Relaxed crystal structures

V10Ge3Si3 (Fmm2), relaxed in r2SCAN:
{"group": "Fmm2", "cell": {"a": 4.781, "b": 13.345, "c": 13.398}, "sites": [["V", "8c", 0, 0.0977, 0], ["V", "8c", 0, 0.098, 0.3444], ["V", "8c", 0, 0.1737, 0.5745], ["V", "8c", 0, 0.1756, 0.7674], ["V", "8d", 0.248, 0, 0.1688], ["Ge", "4a", 0, 0, 0.8361], ["Ge", "8b", 0.25, 0.25, 0.4214], ["Si", "4a", 0, 0, 0.5057], ["Si", "8c", 0, 0.165, 0.1715]]}

V6NiGe (Pm-3), relaxed in r2SCAN:
{"group": "Pm-3", "cell": {"a": 4.692}, "sites": [["V", "6f", 0.2443, 0, 0.5], ["Ni", "1a", 0, 0, 0], ["Ge", "1b", 0.5, 0.5, 0.5]]}

Ta2V3Ge (P63/mmc), relaxed in r2SCAN:
{"group": "P6_3/mmc", "cell": {"a": 4.966, "c": 8.381}, "sites": [["Ta", "4f", "1/3", "2/3", 0.0619], ["V", "6h", 0.8271, 0.6542, 0.25], ["Ge", "2a", 0, 0, 0]]}

V5Ge3B (P63/mcm), relaxed in r2SCAN:
{"group": "P6_3/mcm", "cell": {"a": 7.344, "c": 4.902}, "sites": [["V", "4d", "1/3", "2/3", 0], ["V", "6g", 0.2416, 0, 0.25], ["Ge", "6g", 0.5997, 0, 0.25], ["B", "2b", 0, 0, 0]]}

V5GeSi2 (I4/mcm), relaxed in r2SCAN:
{"group": "I4/mcm", "cell": {"a": 6.197, "c": 11.032}, "sites": [["V", "4c", 0, 0, 0], ["V", "16l", 0.1642, 0.6642, 0.15], ["Ge", "4a", 0, 0, 0.25], ["Si", "8h", 0.367, 0.867, 0]]}

V5GeSi2 (Fmmm), relaxed in r2SCAN:
{"group": "Fmmm", "cell": {"a": 4.712, "b": 13.302, "c": 13.34}, "sites": [["V", "16m", 0, 0.103, 0.1733], ["V", "16m", 0, 0.1775, 0.4001], ["V", "8g", 0.2447, 0, 0], ["Ge", "8i", 0, 0, 0.3336], ["Si", "8h", 0, 0.1659, 0], ["Si", "8f", 0.25, 0.25, 0.25]]}
